Relaxed surfaces of Cu2GeTe2Se (Imm2)

Miller indices refer to the conventional cell with roughly a = 4.3 Å, b = 12.5 Å, c = 5.8 Å. A slab's termination, or an adsorbate's site, needn't be the most stable one. Unless it was free, the lattice is the bulk crystal's, which may come from another functional.

A (010) slab with O added as an adsorbate (Cu8Ge4OSe4Te8), relaxed in RPBE with the first 16 atoms held:
25
Lattice="4.3293 5.8572 0 -4.3293 5.8572 0 0 0 24.9686" pbc="T T F"
Te 0 4.396 5.825
Te 0 10.254 5.825
Cu -2.165 3.265 6.598
Cu 2.165 3.265 6.598
Ge 0 5.83 8.022
Ge 0 11.687 8.022
Se -2.165 7.27 8.1
Se 2.165 7.27 8.1
Cu -2.165 8.719 10.084
Cu 2.165 8.719 10.084
Te 0 4.295 10.24
Te 0 10.152 10.24
Te -2.165 7.223 12.229
Te 2.165 7.223 12.229
Cu 0 5.79 12.385
Cu 0 11.647 12.385
Ge 2.165 3.038 14.399
Se -0.019 4.395 14.372
Ge 2.165 8.736 14.44
Se 0.019 10.253 14.372
Cu -0.049 0.128 16.147
Cu 0.049 5.985 16.147
O -2.165 8.484 16.17
Te 2.165 7.349 16.673
Te -2.165 6.714 17.168

A (010) slab with O added as an adsorbate (Cu8Ge4OSe4Te8), relaxed in RPBE with the first 16 atoms held:
25
Lattice="4.3293 5.8572 0 -4.3293 5.8572 0 0 0 24.9686" pbc="T T F"
Te 0 4.396 5.825
Te 0 10.254 5.825
Cu -2.165 3.265 6.598
Cu 2.165 3.265 6.598
Ge 0 5.83 8.022
Ge 0 11.687 8.022
Se -2.165 7.27 8.1
Se 2.165 7.27 8.1
Cu -2.165 8.719 10.084
Cu 2.165 8.719 10.084
Te 0 4.295 10.24
Te 0 10.152 10.24
Te -2.165 7.223 12.229
Te 2.165 7.223 12.229
Cu 0 5.79 12.385
Cu 0 11.647 12.385
Se -0.383 4.685 14.437
Ge 2.041 8.759 14.428
Se -0.029 10.214 14.436
Ge -1.97 8.462 14.645
O 0.857 3.536 15.178
Cu 0.056 0.285 16.029
Cu 0.034 6.356 16.149
Te 2.255 7.434 16.689
Te -2.167 7.247 16.995
